Relaxed structures: P63/mcm Ti5Si3(10-10) on Fm-3m TiC(100)

3 cells of Ti5Si3(10-10) on 12 of TiC(100), with [1-213] along [011]; the film is strained by +2.1% and −3.5% in the plane and +0.6% along its normal. The learned potential PET-MAD placed the film on the substrate, for up to three pairs of terminations. DFT then relaxed up to 6 Å on each side of the interface, with the rest of the substrate held and the rest of the film rigid, and the same atoms of each slab alone.

The strained slab of P63/mcm Ti5Si3(10-10) alone (36 Si and 60 Ti atoms), relaxed in r2SCAN+rVV10:
96
Lattice="9.1767 0 0 0 12.2356 0 0 0 25.6" pbc="T T F"
Si 7.603 0.187 7.178
Si 7.693 2.861 7.178
Si 1.487 4.266 7.178
Si 1.576 6.939 7.178
Si 4.545 8.344 7.178
Si 4.634 11.018 7.178
Ti 5.325 1.486 7.329
Ti 0.793 1.564 7.328
Ti 3.853 5.642 7.328
Ti 8.386 5.563 7.328
Ti 2.267 9.642 7.328
Ti 6.912 9.721 7.328
Ti 3.046 3.066 8.818
Ti 6.133 4.06 8.819
Ti 6.105 7.145 8.818
Ti 0.016 8.139 8.818
Ti 9.164 11.223 8.818
Ti 3.075 12.217 8.819
Ti 0.001 3.563 9.313
Ti 3.06 7.642 9.313
Ti 6.119 11.72 9.314
Ti 7.649 1.524 9.389
Ti 1.531 5.602 9.389
Ti 4.59 9.681 9.389
Si 1.117 1.301 9.775
Si 5.004 1.747 9.775
Si 4.176 5.38 9.775
Si 8.062 5.826 9.774
Si 7.235 9.458 9.774
Si 1.944 9.904 9.774
Si 7.223 3.341 11.152
Si 1.956 3.785 11.152
Si 1.105 7.42 11.152
Si 5.015 7.864 11.152
Si 4.164 11.498 11.152
Si 8.074 11.942 11.152
Ti 3.06 1.524 11.55
Ti 4.59 3.563 11.558
Ti 6.119 5.603 11.55
Ti 7.649 7.642 11.558
Ti 0.001 9.681 11.55
Ti 1.531 11.72 11.558
Ti 6.093 0.994 12.079
Ti 0.027 2.053 12.079
Ti 9.152 5.073 12.079
Ti 3.086 6.131 12.079
Ti 3.034 9.152 12.079
Ti 6.145 10.21 12.079
Si 1.673 0.968 13.696
Si 4.447 2.081 13.695
Ti 6.88 3.467 13.696
Ti 2.3 3.657 13.696
Si 4.732 5.047 13.696
Si 7.506 6.159 13.695
Ti 0.762 7.545 13.696
Ti 5.359 7.735 13.696
Si 7.791 9.125 13.696
Si 1.388 10.238 13.695
Ti 3.821 11.624 13.696
Ti 8.418 11.814 13.696
Ti 6.073 0.983 15.285
Ti 0.049 2.064 15.286
Ti 9.132 5.061 15.285
Ti 3.108 6.143 15.286
Ti 3.014 9.14 15.285
Ti 6.167 10.221 15.286
Ti 4.59 3.564 15.838
Ti 7.649 7.642 15.838
Ti 1.531 11.721 15.838
Ti 3.06 1.524 15.89
Ti 6.119 5.603 15.89
Ti 0.001 9.681 15.89
Si 7.218 3.292 16.188
Si 1.962 3.835 16.186
Si 1.101 7.371 16.188
Si 5.021 7.913 16.186
Si 4.159 11.45 16.188
Si 8.08 11.992 16.186
Si 1.087 1.266 17.711
Si 5.038 1.782 17.705
Si 4.145 5.344 17.711
Si 8.097 5.86 17.705
Si 7.204 9.423 17.711
Si 1.979 9.939 17.705
Ti 0.001 3.563 17.929
Ti 3.06 7.642 17.929
Ti 6.119 11.72 17.929
Ti 7.65 1.522 18.013
Ti 1.533 5.6 18.013
Ti 4.591 9.679 18.013
Ti 2.958 3.054 18.388
Ti 6.224 4.073 18.391
Ti 6.017 7.132 18.388
Ti 0.106 8.151 18.391
Ti 9.076 11.211 18.388
Ti 3.165 12.23 18.391
